Relaxed point defects in La2O2Te (I4/mmm)

Each is one defect in a periodic cell, named by the atoms that it adds and removes. Nearby atoms may have rearranged, and its site needn't be the most stable one. Unless it was free, the lattice is the bulk crystal's, which may come from another functional.

La in place of one Te atom (La25O24Te11, charge +5), loosely relaxed in r2SCAN+rVV10:
60
Lattice="8.231 -8.231 0 10.2888 2.0578 -6.5297 10.2888 2.0578 6.5297" pbc="T T T"
La 18.506 -6.158 -5.014
La 16.236 -3.899 -4.431
La 12.537 -0.214 -4.432
O 12.149 2.068 -3.563
O 16.629 -6.18 -3.55
O 18.515 -4.266 -3.539
O 10.268 0.145 -3.529
O 14.355 -4.104 -3.185
O 22.706 -4.076 -3.194
O 12.354 -2.096 -3.19
O 16.434 -2.014 -3.193
O 20.614 -1.976 -3.198
O 6.082 -0.038 -3.192
O 14.43 -0.006 -3.195
La 10.323 -6.128 -2.167
La 18.47 2.016 -2.167
La 14.371 -6.186 -2.099
La 10.262 -2.065 -2.108
La 18.525 -2.039 -2.112
La 14.424 2.07 -2.107
La 6.073 -2.142 -2.046
La 22.718 -1.97 -2.042
La 18.512 -6.174 -1.855
La 14.393 -2.052 -1.92
Te 16.51 -4.176 -0.088
Te 20.662 -4.017 -0.082
Te 8.13 -0.094 -0.074
Te 12.283 0.06 -0.089
Te 8.242 -4.543 -0.002
Te 12.365 -4.087 -0.038
Te 25.096 -4.131 0.01
Te 3.708 0.018 0.004
Te 16.428 -0.019 -0.03
Te 20.551 0.415 0.005
La 14.434 -6.152 2.033
La 14.394 -2.058 1.998
La 18.488 -2.094 2.031
La 10.301 -2.02 2.034
La 14.359 2.038 2.026
La 10.284 2.056 2.037
La 10.515 -5.937 2.104
La 6.157 -2.06 2.055
La 22.63 -2.054 2.058
La 18.279 1.825 2.107
O 16.466 -6.182 3.232
O 14.399 -4.1 3.203
O 18.519 -4.125 3.226
O 22.665 -4.104 3.189
O 8.209 -2.095 3.194
O 12.355 -2.055 3.211
O 16.435 -2.063 3.207
O 20.58 -2.017 3.194
O 6.13 -0.009 3.19
O 10.274 0.009 3.229
O 14.39 -0.013 3.199
O 12.327 2.068 3.236
O 18.463 -0.082 3.332
La 16.427 -4.089 4.372
La 12.366 -0.025 4.373
Te 14.394 -2.054 6.507

La in place of one Te atom (La25O24Te11, charge -1, atomic moments summing to 1 μB), loosely relaxed in r2SCAN+rVV10:
60
Lattice="8.231 -8.231 0 10.2888 2.0578 -6.5297 10.2888 2.0578 6.5297" pbc="T T T"
La 16.461 -4.117 -4.354
La 12.345 -0.002 -4.35
O 14.379 -4.104 -3.203
O 22.682 -4.104 -3.208
O 8.207 -2.106 -3.208
O 12.359 -2.08 -3.204
O 16.457 -2.03 -3.212
O 20.594 -2.01 -3.212
O 6.123 -0.017 -3.204
O 14.433 -0.008 -3.207
O 16.411 -6.18 -3.132
O 18.529 -4.07 -3.129
O 10.277 -0.047 -3.118
O 12.394 2.06 -3.133
La 6.133 -2.096 -2.085
La 22.675 -2.017 -2.084
La 14.364 -6.178 -2.037
La 10.283 -2.1 -2.04
La 14.407 -2.055 -2.017
La 18.526 -2.016 -2.04
La 10.289 2.058 -2.036
La 14.445 2.066 -2.037
Te 8.235 -4.451 0.005
Te 12.329 -4.135 0.001
Te 16.467 -4.119 0
Te 25.042 -4.117 -0.007
Te 20.702 -4.012 -0.013
Te 8.109 -0.1 0.012
Te 3.769 0.003 0.005
Te 12.343 0.005 0.002
Te 16.481 0.02 -0.007
Te 20.574 0.338 -0.008
La 14.366 -6.18 2.024
La 18.521 -6.171 2.02
La 10.284 -2.097 2.025
La 14.403 -2.058 2.004
La 18.528 -2.015 2.024
La 14.445 2.065 2.022
La 6.134 -2.096 2.07
La 22.678 -2.017 2.07
La 10.293 -6.171 2.179
La 18.514 2.053 2.181
O 16.418 -6.174 3.118
O 18.533 -4.067 3.102
O 10.283 -0.042 3.113
O 12.398 2.065 3.115
O 14.38 -4.105 3.195
O 22.684 -4.097 3.19
O 8.216 -2.1 3.198
O 12.353 -2.081 3.198
O 16.452 -2.036 3.19
O 20.604 -2.011 3.194
O 6.131 -0.009 3.196
O 14.429 -0.01 3.19
La 16.468 -4.115 4.341
La 20.581 -4.114 4.338
La 8.233 0.003 4.34
La 12.346 0.007 4.344
La 18.519 -6.169 6.505
Te 14.406 -2.056 6.524

La in place of one Te atom (La25O24Te11, charge -3), loosely relaxed in r2SCAN+rVV10:
60
Lattice="8.231 -8.231 0 10.2888 2.0578 -6.5297 10.2888 2.0578 6.5297" pbc="T T T"
La 16.51 -4.164 -4.369
La 12.275 0.076 -4.383
La 20.543 -4.152 -4.309
La 8.265 0.024 -4.307
O 14.386 -4.098 -3.228
O 22.666 -4.092 -3.191
O 8.205 -2.098 -3.182
O 12.35 -2.074 -3.209
O 16.449 -2.035 -3.237
O 20.586 -2.012 -3.21
O 6.13 -0.009 -3.2
O 14.424 0.002 -3.206
O 16.38 -6.163 -3.064
O 18.51 -4.03 -3.053
O 10.236 -0.063 -3.022
O 12.415 2.1 -3.037
La 6.114 -2.088 -2.084
La 22.663 -1.994 -2.085
La 14.338 -6.166 -2.024
La 18.513 -6.16 -2.015
La 10.285 -2.113 -2.021
La 14.397 -2.047 -2.045
La 18.509 -1.981 -2.028
La 14.455 2.072 -2.012
Te 8.272 -4.41 -0.002
Te 25.023 -4.157 -0.013
Te 12.317 -4.128 -0.005
Te 16.437 -4.092 -0.009
Te 20.701 -3.984 -0.012
Te 8.074 -0.099 -0.003
Te 3.832 0.017 -0.006
Te 12.351 0.005 -0.008
Te 16.474 0.031 -0.002
Te 20.548 0.284 -0.001
La 14.33 -6.162 2.013
La 18.51 -6.161 2.011
La 10.279 -2.107 2.004
La 14.396 -2.05 2.034
La 18.518 -1.987 2.012
La 14.462 2.066 2.006
La 6.107 -2.082 2.075
La 22.672 -1.997 2.072
O 16.373 -6.162 3.049
O 18.513 -4.03 3.039
O 10.242 -0.063 3.015
O 12.423 2.107 3.025
O 14.383 -4.1 3.221
O 22.675 -4.089 3.173
O 8.205 -2.091 3.182
O 12.346 -2.078 3.198
O 16.448 -2.039 3.22
O 20.599 -2.018 3.191
O 6.123 0.001 3.199
O 14.431 0 3.19
La 20.556 -4.149 4.302
La 8.266 0.035 4.292
La 16.512 -4.161 4.355
La 12.278 0.075 4.366
Te 14.403 -2.057 6.521
La 10.739 1.577 6.507

La in place of one Te atom (La25O24Te11, charge +2, atomic moments summing to 1.4 μB), relaxed in r2SCAN+rVV10:
60
Lattice="8.231 -8.231 0 10.2888 2.0578 -6.5297 10.2888 2.0578 6.5297" pbc="T T T"
La 16.436 -4.073 -4.318
La 12.352 -0.055 -4.331
O 16.445 -6.181 -3.188
O 14.383 -4.099 -3.197
O 18.524 -4.081 -3.152
O 22.678 -4.09 -3.194
O 8.195 -2.115 -3.189
O 12.351 -2.086 -3.189
O 16.441 -2.033 -3.192
O 20.595 -1.997 -3.188
O 6.107 -0.021 -3.189
O 10.27 -0.031 -3.151
O 14.407 -0.015 -3.203
O 12.339 2.068 -3.223
La 18.473 1.991 -2.232
La 6.109 -2.107 -2.083
La 22.687 -1.998 -2.078
La 14.409 2.053 -2.057
La 14.375 -6.169 -2.046
La 10.277 -2.095 -2.03
La 14.395 -2.056 -1.977
La 18.512 -2.02 -2.026
La 10.281 2.056 -2.018
Te 8.227 -4.546 -0.003
Te 12.332 -4.139 -0.001
Te 16.49 -4.148 -0.001
Te 25.194 -4.116 -0.011
La 28.785 -4.115 -0.01
Te 20.726 -3.986 -0.017
Te 8.064 -0.13 0.001
Te 3.595 0.005 -0.001
Te 12.304 0.035 -0.007
Te 16.457 0.026 -0.008
Te 20.564 0.437 -0.009
La 14.383 -6.168 2.044
La 18.511 -6.17 2.009
La 10.277 -2.094 2.012
La 14.393 -2.055 1.963
La 18.515 -2.019 2.016
La 14.417 2.056 2.036
La 6.103 -2.117 2.063
La 22.683 -2.007 2.068
La 10.319 -6.102 2.223
La 18.475 2.006 2.214
O 18.522 -4.082 3.14
O 10.266 -0.034 3.139
O 16.452 -6.18 3.211
O 14.383 -4.098 3.188
O 22.684 -4.092 3.178
O 8.195 -2.114 3.177
O 12.348 -2.079 3.18
O 16.439 -2.028 3.174
O 20.596 -1.998 3.175
O 6.115 -0.024 3.182
O 14.404 -0.014 3.187
O 12.345 2.068 3.179
La 16.437 -4.056 4.317
La 20.605 -4.06 4.303
La 12.35 -0.039 4.309
Te 14.395 -2.058 6.524

La in place of one Te atom (La25O24Te11, charge +4, atomic moments summing to 0.4 μB), loosely relaxed in r2SCAN+rVV10:
60
Lattice="8.231 -8.231 0 10.2888 2.0578 -6.5297 10.2888 2.0578 6.5297" pbc="T T T"
La 18.515 -6.167 -5.231
La 16.263 -3.932 -4.391
La 12.521 -0.191 -4.394
O 16.56 -6.182 -3.507
O 18.52 -4.214 -3.494
O 10.271 0.097 -3.496
O 12.23 2.068 -3.507
O 14.35 -4.099 -3.176
O 22.709 -4.072 -3.188
O 8.174 -2.135 -3.194
O 12.354 -2.098 -3.178
O 16.437 -2.016 -3.182
O 20.615 -1.976 -3.193
O 6.081 -0.041 -3.187
O 14.438 -0.015 -3.181
La 10.29 -6.158 -2.176
La 18.502 2.049 -2.175
La 14.378 -6.185 -2.097
La 10.26 -2.063 -2.1
La 18.527 -2.042 -2.1
La 14.414 2.07 -2.1
La 18.515 -6.169 -2.005
La 6.074 -2.14 -2.047
La 22.717 -1.967 -2.044
La 14.396 -2.056 -1.906
Te 16.504 -4.171 -0.081
Te 20.678 -4.006 -0.069
Te 8.106 -0.111 -0.067
Te 12.279 0.055 -0.078
Te 8.236 -4.591 0.017
Te 12.34 -4.106 -0.03
Te 25.145 -4.13 0.013
Te 3.644 0.012 0.02
Te 16.449 -0.007 -0.026
Te 20.559 0.465 0.013
La 14.422 -6.15 2.029
La 18.51 -6.172 1.995
La 14.394 -2.058 1.997
La 18.485 -2.082 2.031
La 10.303 -2.033 2.03
La 14.366 2.036 2.028
La 10.488 -5.967 2.133
La 6.165 -2.06 2.082
La 22.624 -2.056 2.082
La 18.304 1.858 2.129
O 16.457 -6.178 3.189
O 14.401 -4.096 3.211
O 18.517 -4.118 3.18
O 22.659 -4.111 3.199
O 8.218 -2.089 3.209
O 12.356 -2.05 3.215
O 16.433 -2.062 3.213
O 20.57 -2.02 3.208
O 6.134 -0.003 3.201
O 10.274 0.004 3.181
O 14.389 -0.016 3.206
O 12.331 2.068 3.188
La 16.454 -4.113 4.358
La 12.339 0.005 4.357
Te 14.397 -2.053 6.524
